Relaxed structures from a DFT study of the aqueous cleavage of the Si-N bond of Si(NH2)3-NH2 (a cluster model of silicon nitride) by HF2⁻ with NH4⁺; 3 further explicit waters, its parts already together

They can include metastable forms and fragments. Learned potentials proposed many of the starting structures.

The reactants' complex (2 F, 19 H, 5 N, 3 O and 1 Si atoms, singlet), relaxed in B3LYP-D4 in a continuum of water:
30
pbc="F F F"
N -0.786 -1.556 -0.501
Si 0.886 -1.932 -0.602
N 1.681 -2.361 -2.044
N 1.189 -3.13 0.548
N 1.646 -0.315 -0.236
F 1.051 0.784 2.151
F 0.736 1.738 -1.652
N 0.136 2.829 0.716
O -1.803 1.062 -1.825
O -1.33 -0.298 2.022
O -2.579 1.789 0.819
H -1.43 -2.342 -0.601
H -1.143 -0.759 -1.042
H 1.535 -3.283 -2.451
H 1.858 -1.67 -2.771
H 0.66 -3.203 1.413
H 2.065 -3.645 0.584
H 1.442 0.035 0.74
H 1.312 0.467 -0.879
H 2.667 -0.351 -0.328
H -0.893 2.791 0.801
H 0.547 2.118 1.381
H 0.476 3.77 0.926
H 0.403 2.538 -0.262
H -2.156 1.338 -0.954
H -0.849 1.335 -1.804
H -1.193 -0.825 1.196
H -0.434 0.112 2.17
H -3.472 1.952 1.156
H -2.224 1.013 1.332

The products' complex (2 F, 19 H, 5 N, 3 O and 1 Si atoms, singlet), relaxed in B3LYP-D4 in a continuum of water:
30
pbc="F F F"
N -0.499 -2.709 0.796
Si 0.058 -0.911 1.216
N 1.621 -1.227 0.566
N 0.632 0.87 1.744
N -0.192 -2.984 -2.076
F 1.498 2.369 -0.356
F -0.252 -1.221 2.809
N -2.146 2.179 0.387
O 1.498 0.317 -1.982
O -0.155 4.227 -0.98
O -1.219 -0.348 0.354
H -1.476 -2.865 1.057
H 0.05 -3.431 1.274
H 1.513 -0.376 -1.291
H 1.924 -2.172 0.342
H 0.947 1.464 0.935
H -0.116 1.384 2.218
H 0.796 -3.083 -2.32
H -0.508 -2.109 -2.502
H 2.423 -0.645 0.796
H -3.057 2.186 -0.078
H -1.562 2.875 -0.092
H -0.688 -3.739 -2.556
H -2.306 2.531 1.335
H -0.423 -2.886 -0.241
H 1.505 1.148 -1.434
H 0.508 3.504 -0.767
H -0.272 4.185 -1.941
H 1.411 0.838 2.409
H -1.509 0.627 0.376

An intermediate (2 F, 19 H, 5 N, 3 O and 1 Si atoms, singlet), relaxed in B3LYP-D4 in a continuum of water:
30
pbc="F F F"
N 2.347 0.971 -0.082
Si 1.072 0.327 -1.119
N 1.329 -0.93 -2.272
N -0.56 0.937 -0.84
N 0.708 -1.065 0.261
F 1.357 1.542 -2.309
F -0.479 0.175 2.499
N 0.918 2.314 1.993
O -1.901 -2.567 -0.315
O -2.639 -1.092 1.927
O -2.334 -0.615 -2.287
H 3.016 1.579 -0.553
H 2.868 0.312 0.497
H 1.656 -0.729 -3.211
H 1.358 -1.921 -2.056
H -0.058 -1.694 -0.026
H -0.961 0.817 0.09
H 0.403 -0.655 1.164
H 1.521 -1.657 0.45
H -0.716 1.898 -1.139
H 1.502 2.627 2.774
H 0.351 3.102 1.664
H 1.525 1.947 1.202
H 0.292 1.505 2.292
H -2.202 -2.087 0.492
H -2.107 -1.952 -1.054
H -2.887 -1.614 2.704
H -1.809 -0.595 2.194
H -1.669 -0.022 -1.818
H -1.903 -0.858 -3.121

An intermediate (2 F, 19 H, 5 N, 3 O and 1 Si atoms, singlet), relaxed in B3LYP-D4 in a continuum of water:
30
pbc="F F F"
N -0.236 2.619 -0.196
Si 0.705 1.573 0.814
N 2.363 1.633 1.223
N -0.196 0.077 1.462
N 1.14 0.466 -0.761
F 0.243 2.43 2.214
F -2.452 -0.664 0.199
N -0.11 -3.4 -0.932
O -1.239 -0.634 -2.062
O -3.049 1.893 -0.014
O 1.581 -2.087 0.745
H -0.403 3.561 0.154
H -0.077 2.647 -1.202
H 2.694 2.163 2.022
H 3.121 1.278 0.649
H 0.406 -0.768 1.4
H -0.447 0.201 2.448
H 1.73 0.978 -1.424
H 1.657 -0.381 -0.491
H -1.772 -0.655 -1.212
H -0.892 -3.863 -0.463
H 0.98 -2.646 0.152
H 0.311 -4.093 -1.554
H -0.511 -2.667 -1.524
H -1.717 -0.033 -2.65
H -1.09 -0.17 0.954
H -2.115 2.196 -0.094
H 2.009 -2.708 1.352
H -2.939 0.913 0.078
H 0.306 0.143 -1.288

An intermediate (2 F, 19 H, 5 N, 3 O and 1 Si atoms, singlet), relaxed in B3LYP-D4 in a continuum of water:
30
pbc="F F F"
N 0.674 1.358 0.654
Si 0.961 0.454 -0.824
N 1.105 -1.198 0.303
N -0.408 -0.274 -1.654
N 2.616 0.198 -1.346
F 0.811 1.879 -1.776
F -1.149 -1.895 1.764
N -1.889 0.619 1.734
O 4.302 1.316 0.619
O -3.017 0.281 -0.887
O -3.084 -2.419 0.065
H 1.166 1.056 1.494
H 0.782 2.368 0.565
H -2.343 -2.275 0.712
H 1.86 -1.121 0.991
H -0.513 0.042 -2.618
H -0.49 -1.29 -1.641
H 2.888 0.69 -2.197
H 2.979 -0.753 -1.387
H -1.672 -0.413 1.87
H -2.195 1.062 2.603
H -2.607 0.712 1
H 0.24 -1.436 0.84
H -0.999 1.056 1.373
H 3.714 1.779 1.234
H 3.689 0.936 -0.071
H -3.477 0.669 -1.646
H -2.064 0.155 -1.177
H 1.327 -2.024 -0.261
H -3.206 -1.536 -0.338
